Relaxed structures from a DFT study of the etch step *PtO + *O → PtO2(g) (the Pt is an adatom, and takes O from the terrace) on Pt(111) with 0.9 O per nm² on its terrace

They can include metastable forms and reference structures, such as a clean host or a free molecule. Learned potentials proposed many of the starting structures, and made any amorphous part.

A slab (O2Pt65), relaxed in r2SCAN+rVV10 with the first 32 atoms held:
67
Lattice="11.1024 0 0 -5.5512 9.615 0 0 0 22.5" pbc="T T F"
Pt 0 1.603 6
Pt 2.776 1.603 6
Pt 5.551 1.603 6
Pt 8.327 1.603 6
Pt -1.388 4.006 6
Pt 1.388 4.006 6
Pt 4.163 4.006 6
Pt 6.939 4.006 6
Pt -2.776 6.41 6
Pt 0 6.41 6
Pt 2.776 6.41 6
Pt 5.551 6.41 6
Pt -4.163 8.814 6
Pt -1.388 8.814 6
Pt 1.388 8.814 6
Pt 4.163 8.814 6
Pt 1.388 0.801 8.266
Pt 4.163 0.801 8.266
Pt 6.939 0.801 8.266
Pt 9.715 0.801 8.266
Pt 0 3.205 8.266
Pt 2.776 3.205 8.266
Pt 5.551 3.205 8.266
Pt 8.327 3.205 8.266
Pt -1.388 5.609 8.266
Pt 1.388 5.609 8.266
Pt 4.163 5.609 8.266
Pt 6.939 5.609 8.266
Pt -2.776 8.012 8.266
Pt 0 8.012 8.266
Pt 2.776 8.012 8.266
Pt 5.551 8.012 8.266
Pt 5.552 0.001 10.515
Pt 8.326 0.007 10.505
Pt 11.096 0.002 10.499
Pt 1.414 2.384 10.54
Pt 4.154 2.389 10.533
Pt 6.912 2.392 10.54
Pt 9.707 2.41 10.5
Pt -2.78 4.834 10.48
Pt -0.014 4.805 10.484
Pt 2.772 4.813 10.55
Pt 5.554 4.805 10.496
Pt -4.168 7.239 10.493
Pt -1.394 7.268 10.525
Pt 2.777 0.038 10.554
Pt 1.405 7.198 10.561
Pt 4.133 7.202 10.574
Pt 1.182 4.053 12.707
Pt 4.326 4.059 12.713
Pt -0.059 1.614 12.802
Pt 8.351 1.623 12.806
Pt -1.463 4.034 12.796
Pt 7.004 4.056 12.791
Pt -2.798 6.433 12.8
Pt -0.048 6.424 12.778
Pt 5.595 6.468 12.786
Pt -1.405 8.745 12.834
Pt 1.405 8.839 12.784
Pt -4.183 8.859 12.79
Pt 4.181 8.868 12.814
Pt 5.665 1.65 12.851
Pt 2.649 1.77 13.018
Pt 2.79 6.503 12.969
O 4.186 0.812 13.948
Pt 2.746 4.029 14.682
O 2.762 5.914 14.85

A slab (O2Pt65), relaxed in r2SCAN+rVV10 with the first 32 atoms held:
67
Lattice="11.1024 0 0 -5.5512 9.615 0 0 0 22.5" pbc="T T F"
Pt 0 1.603 6
Pt 2.776 1.603 6
Pt 5.551 1.603 6
Pt 8.327 1.603 6
Pt -1.388 4.006 6
Pt 1.388 4.006 6
Pt 4.163 4.006 6
Pt 6.939 4.006 6
Pt -2.776 6.41 6
Pt 0 6.41 6
Pt 2.776 6.41 6
Pt 5.551 6.41 6
Pt -4.163 8.814 6
Pt -1.388 8.814 6
Pt 1.388 8.814 6
Pt 4.163 8.814 6
Pt 1.388 0.801 8.266
Pt 4.163 0.801 8.266
Pt 6.939 0.801 8.266
Pt 9.715 0.801 8.266
Pt 0 3.205 8.266
Pt 2.776 3.205 8.266
Pt 5.551 3.205 8.266
Pt 8.327 3.205 8.266
Pt -1.388 5.609 8.266
Pt 1.388 5.609 8.266
Pt 4.163 5.609 8.266
Pt 6.939 5.609 8.266
Pt -2.776 8.012 8.266
Pt 0 8.012 8.266
Pt 2.776 8.012 8.266
Pt 5.551 8.012 8.266
Pt 0.013 0.032 10.516
Pt 2.783 0.017 10.509
Pt 5.549 0 10.481
Pt 8.328 0.011 10.492
Pt -1.366 2.407 10.524
Pt 4.169 2.407 10.517
Pt 6.95 2.415 10.496
Pt -2.75 4.808 10.501
Pt 5.554 4.825 10.541
Pt -1.393 7.207 10.487
Pt 1.395 7.227 10.485
Pt 4.189 7.211 10.539
Pt 1.404 2.434 10.564
Pt 0.045 4.798 10.561
Pt 2.767 4.805 10.564
Pt 6.91 7.19 10.562
Pt 4.223 3.845 12.737
Pt 2.662 6.582 12.705
Pt 5.609 1.562 12.782
Pt 8.352 1.637 12.795
Pt -1.362 4.041 12.808
Pt 6.981 3.994 12.774
Pt -2.703 6.418 12.803
Pt -0.028 6.452 12.794
Pt -4.118 8.817 12.778
Pt -1.353 8.807 12.782
Pt 1.379 8.894 12.786
Pt 4.171 8.865 12.754
Pt 2.817 1.51 12.889
Pt -0.03 1.63 12.861
Pt 5.699 6.483 12.979
Pt 1.501 4.243 13.225
O 1.396 2.391 14.043
Pt 3.62 5.333 14.671
O 5.244 6.259 14.881

A slab (O2Pt65), relaxed in r2SCAN+rVV10 with the first 32 atoms held:
67
Lattice="11.1024 0 0 -5.5512 9.615 0 0 0 22.5" pbc="T T F"
Pt 0 1.603 6
Pt 2.776 1.603 6
Pt 5.551 1.603 6
Pt 8.327 1.603 6
Pt -1.388 4.006 6
Pt 1.388 4.006 6
Pt 4.163 4.006 6
Pt 6.939 4.006 6
Pt -2.776 6.41 6
Pt 0 6.41 6
Pt 2.776 6.41 6
Pt 5.551 6.41 6
Pt -4.163 8.814 6
Pt -1.388 8.814 6
Pt 1.388 8.814 6
Pt 4.163 8.814 6
Pt 1.388 0.801 8.266
Pt 4.163 0.801 8.266
Pt 6.939 0.801 8.266
Pt 9.715 0.801 8.266
Pt 0 3.205 8.266
Pt 2.776 3.205 8.266
Pt 5.551 3.205 8.266
Pt 8.327 3.205 8.266
Pt -1.388 5.609 8.266
Pt 1.388 5.609 8.266
Pt 4.163 5.609 8.266
Pt 6.939 5.609 8.266
Pt -2.776 8.012 8.266
Pt 0 8.012 8.266
Pt 2.776 8.012 8.266
Pt 5.551 8.012 8.266
Pt 0.008 0.02 10.525
Pt -1.379 2.398 10.52
Pt 4.161 2.397 10.5
Pt 6.94 2.399 10.502
Pt -2.754 4.788 10.539
Pt 0.005 4.795 10.547
Pt 2.757 4.79 10.548
Pt 5.556 4.802 10.5
Pt -1.369 7.188 10.527
Pt 1.387 7.195 10.514
Pt 4.151 7.19 10.508
Pt 6.939 7.208 10.488
Pt -2.777 9.612 10.497
Pt -0.001 9.605 10.51
Pt 2.779 9.605 10.502
Pt 1.384 2.434 10.567
Pt -0.004 1.442 12.829
Pt 2.815 1.564 12.779
Pt 5.553 1.581 12.795
Pt 8.289 1.567 12.772
Pt -1.516 4.031 12.838
Pt 4.22 3.976 12.79
Pt 6.908 3.987 12.802
Pt -2.821 6.422 12.798
Pt 2.879 6.447 12.81
Pt 5.581 6.39 12.801
Pt -0.072 6.451 12.836
Pt -4.146 8.77 12.795
Pt -1.397 8.809 12.796
Pt 1.388 8.813 12.789
Pt 4.17 8.775 12.786
Pt 1.499 4.05 12.944
O -0.066 3.127 13.903
Pt 1.426 5.885 14.776
O 1.43 6.066 16.493

A slab (O2Pt65), relaxed in r2SCAN+rVV10 with the first 32 atoms held:
67
Lattice="11.1024 0 0 -5.5512 9.615 0 0 0 22.5" pbc="T T F"
Pt 0 1.603 6
Pt 2.776 1.603 6
Pt 5.551 1.603 6
Pt 8.327 1.603 6
Pt -1.388 4.006 6
Pt 1.388 4.006 6
Pt 4.163 4.006 6
Pt 6.939 4.006 6
Pt -2.776 6.41 6
Pt 0 6.41 6
Pt 2.776 6.41 6
Pt 5.551 6.41 6
Pt -4.163 8.814 6
Pt -1.388 8.814 6
Pt 1.388 8.814 6
Pt 4.163 8.814 6
Pt 1.388 0.801 8.266
Pt 4.163 0.801 8.266
Pt 6.939 0.801 8.266
Pt 9.715 0.801 8.266
Pt 0 3.205 8.266
Pt 2.776 3.205 8.266
Pt 5.551 3.205 8.266
Pt 8.327 3.205 8.266
Pt -1.388 5.609 8.266
Pt 1.388 5.609 8.266
Pt 4.163 5.609 8.266
Pt 6.939 5.609 8.266
Pt -2.776 8.012 8.266
Pt 0 8.012 8.266
Pt 2.776 8.012 8.266
Pt 5.551 8.012 8.266
Pt 5.558 0.004 10.503
Pt 8.327 0.014 10.509
Pt 11.097 0.003 10.503
Pt -1.391 2.419 10.501
Pt 1.397 2.402 10.535
Pt 4.155 2.402 10.535
Pt 6.944 2.419 10.501
Pt -2.775 4.841 10.493
Pt -0.001 4.813 10.501
Pt 2.776 4.819 10.527
Pt 5.554 4.813 10.501
Pt -4.162 7.24 10.489
Pt -1.388 7.24 10.489
Pt 2.776 0.053 10.576
Pt 1.413 7.209 10.568
Pt 4.139 7.209 10.569
Pt 1.251 4.087 12.717
Pt 4.302 4.087 12.717
Pt -0.034 1.629 12.777
Pt 5.587 1.629 12.776
Pt 8.328 1.633 12.805
Pt -1.439 4.046 12.788
Pt 6.992 4.046 12.789
Pt -2.774 6.457 12.803
Pt -0.053 6.478 12.785
Pt 5.606 6.479 12.786
Pt -4.177 8.824 12.806
Pt -1.372 8.824 12.806
Pt 1.382 8.878 12.81
Pt 4.173 8.878 12.811
Pt 2.777 1.548 12.932
Pt 2.777 6.508 12.942
O 2.78 2.142 14.801
Pt 2.777 4.013 14.803
O 2.776 5.895 14.805

A slab (O2Pt65), relaxed in r2SCAN+rVV10 with the first 32 atoms held:
67
Lattice="11.1024 0 0 -5.5512 9.615 0 0 0 22.5" pbc="T T F"
Pt 0 1.603 6
Pt 2.776 1.603 6
Pt 5.551 1.603 6
Pt 8.327 1.603 6
Pt -1.388 4.006 6
Pt 1.388 4.006 6
Pt 4.163 4.006 6
Pt 6.939 4.006 6
Pt -2.776 6.41 6
Pt 0 6.41 6
Pt 2.776 6.41 6
Pt 5.551 6.41 6
Pt -4.163 8.814 6
Pt -1.388 8.814 6
Pt 1.388 8.814 6
Pt 4.163 8.814 6
Pt 1.388 0.801 8.266
Pt 4.163 0.801 8.266
Pt 6.939 0.801 8.266
Pt 9.715 0.801 8.266
Pt 0 3.205 8.266
Pt 2.776 3.205 8.266
Pt 5.551 3.205 8.266
Pt 8.327 3.205 8.266
Pt -1.388 5.609 8.266
Pt 1.388 5.609 8.266
Pt 4.163 5.609 8.266
Pt 6.939 5.609 8.266
Pt -2.776 8.012 8.266
Pt 0 8.012 8.266
Pt 2.776 8.012 8.266
Pt 5.551 8.012 8.266
Pt -0.004 0.005 10.49
Pt 1.364 2.41 10.513
Pt 4.155 2.406 10.529
Pt 6.931 2.4 10.507
Pt 9.696 2.393 10.504
Pt 2.762 4.792 10.514
Pt 8.308 4.796 10.504
Pt -4.161 7.205 10.49
Pt -1.395 7.187 10.513
Pt 1.368 7.207 10.513
Pt 4.192 7.227 10.463
Pt -2.784 9.61 10.463
Pt -0.002 9.608 10.529
Pt 0.015 4.817 10.634
Pt 5.503 4.781 10.582
Pt 2.729 9.586 10.582
Pt 2.981 6.528 12.619
Pt 2.776 1.528 12.748
Pt -1.453 8.851 12.748
Pt -0.04 1.565 12.797
Pt 5.546 1.6 12.798
Pt 8.303 1.602 12.819
Pt -1.453 3.969 12.801
Pt 6.927 3.986 12.82
Pt -2.828 6.394 12.797
Pt 5.635 6.441 12.815
Pt -4.165 8.813 12.805
Pt 4.232 8.87 12.814
Pt 1.349 3.874 12.852
Pt 4.169 4.075 12.925
Pt -0.134 6.443 12.852
Pt 1.45 8.784 12.923
O 2.657 4.081 14.462
O 0.7 7.473 14.461
Pt 1.752 5.819 14.664

A slab (O2Pt65), relaxed in r2SCAN+rVV10 with the first 32 atoms held:
67
Lattice="11.1024 0 0 -5.5512 9.615 0 0 0 22.5" pbc="T T F"
Pt 0 1.603 6
Pt 2.776 1.603 6
Pt 5.551 1.603 6
Pt 8.327 1.603 6
Pt -1.388 4.006 6
Pt 1.388 4.006 6
Pt 4.163 4.006 6
Pt 6.939 4.006 6
Pt -2.776 6.41 6
Pt 0 6.41 6
Pt 2.776 6.41 6
Pt 5.551 6.41 6
Pt -4.163 8.814 6
Pt -1.388 8.814 6
Pt 1.388 8.814 6
Pt 4.163 8.814 6
Pt 1.388 0.801 8.266
Pt 4.163 0.801 8.266
Pt 6.939 0.801 8.266
Pt 9.715 0.801 8.266
Pt 0 3.205 8.266
Pt 2.776 3.205 8.266
Pt 5.551 3.205 8.266
Pt 8.327 3.205 8.266
Pt -1.388 5.609 8.266
Pt 1.388 5.609 8.266
Pt 4.163 5.609 8.266
Pt 6.939 5.609 8.266
Pt -2.776 8.012 8.266
Pt 0 8.012 8.266
Pt 2.776 8.012 8.266
Pt 5.551 8.012 8.266
Pt 0.002 0.025 10.488
Pt 2.775 0.025 10.488
Pt 4.17 2.403 10.503
Pt 6.94 2.413 10.509
Pt 9.71 2.403 10.503
Pt -2.779 4.819 10.501
Pt 0.009 4.802 10.534
Pt 2.768 4.802 10.535
Pt 5.557 4.819 10.501
Pt -4.163 7.241 10.493
Pt -1.389 7.213 10.5
Pt 1.389 7.219 10.527
Pt 4.167 7.212 10.501
Pt 1.389 2.454 10.577
Pt 0.026 9.609 10.568
Pt 2.752 9.609 10.568
Pt -0.136 6.482 12.715
Pt 2.916 6.482 12.716
Pt -0.012 1.602 12.805
Pt 2.792 1.602 12.806
Pt 5.545 1.657 12.81
Pt 8.337 1.657 12.81
Pt -1.42 4.023 12.776
Pt 4.201 4.022 12.776
Pt 6.942 4.026 12.805
Pt -2.826 6.439 12.788
Pt 5.605 6.439 12.788
Pt -4.161 8.85 12.802
Pt -1.44 8.872 12.785
Pt 4.22 8.872 12.784
Pt 1.39 3.941 12.933
Pt 1.389 8.903 12.941
O 1.391 4.538 14.801
Pt 1.39 6.41 14.803
O 1.394 8.291 14.803
